Relaxed structures from a DFT study of the gas-phase oxidative addition Ru(CH2CHCH2)2 + H2 → RuH2(CH2CHCH2)2

They can include metastable forms and fragments. Learned potentials proposed many of the starting structures.

A free molecule (6 C, 10 H and 1 Ru atoms, singlet), relaxed in ωB97X-D3(BJ):
17
pbc="F F F"
Ru -0.614 0.312 -0.194
C -1.427 -1.573 -0.859
H -1.355 -1.949 -1.884
H -2.451 -1.536 -0.452
C -0.349 -1.757 0.037
H 0.6 -2.18 -0.313
C -0.417 -1.074 1.299
H 0.459 -1.093 1.958
H -1.377 -1.07 1.844
C 0.103 2.246 0.44
H -0.218 2.893 -0.393
H -0.059 2.668 1.436
C 1.168 1.342 0.222
H 1.768 0.976 1.063
C 1.212 0.67 -1.047
H 1.946 -0.131 -1.195
H 1.011 1.256 -1.96

A free molecule (6 C, 10 H and 1 Ru atoms, triplet), relaxed in ωB97X-D3(BJ):
17
pbc="F F F"
Ru 0.135 0.068 0.26
C -0.573 2.002 -0.399
H 0.044 2.904 -0.352
H -1.01 1.798 -1.386
C -1.273 1.577 0.764
H -1.084 2.079 1.722
C -1.954 0.327 0.753
H -2.395 -0.051 1.68
H -2.477 0.016 -0.162
C 0.438 -2.07 0.14
H 0.29 -2.736 0.995
H -0.111 -2.361 -0.767
C 1.673 -1.376 0.003
H 2.406 -1.414 0.819
C 1.815 -0.397 -1.019
H 1.353 -0.581 -1.999
H 2.721 0.216 -1.052

A free molecule (6 C, 12 H and 1 Ru atoms, singlet), relaxed in ωB97X-D3(BJ):
19
pbc="F F F"
Ru -0.03 0.057 -0.138
C -0.464 1.715 1.156
H -0.149 2.743 0.963
H -0.137 1.306 2.125
C -1.67 1.229 0.585
H -2.194 1.835 -0.16
C -1.989 -0.147 0.716
H -1.743 -0.66 1.66
H -2.852 -0.556 0.185
C 0.586 -1.947 -0.6
H 0.693 -2.363 0.413
H 0.074 -2.599 -1.312
C 1.564 -1.029 -1.065
H 1.689 -0.875 -2.141
C 2.112 -0.086 -0.157
H 2.777 0.697 -0.526
H 2.301 -0.401 0.881
H 0.252 1.192 -1.138
H -0.819 -0.112 -1.448

An intermediate (6 C, 12 H and 1 Ru atoms, singlet), relaxed in ωB97X-D3(BJ):
19
pbc="F F F"
Ru -0.552 0.224 0.061
C -1.502 -1.382 -1.033
H -1.74 -1.339 -2.1
H -2.362 -1.596 -0.377
C -0.218 -1.798 -0.61
H 0.58 -1.948 -1.346
C 0.096 -1.698 0.77
H 1.113 -1.926 1.104
H -0.687 -1.928 1.509
C 0.375 1.702 1.421
H 0.072 2.708 1.115
H 0.352 1.525 2.501
C 1.314 0.984 0.65
H 1.973 0.253 1.127
C 1.18 1.014 -0.782
H 1.824 0.341 -1.362
H 0.991 1.972 -1.281
H -1.408 1.685 -0.316
H -1.401 1.207 -1.052
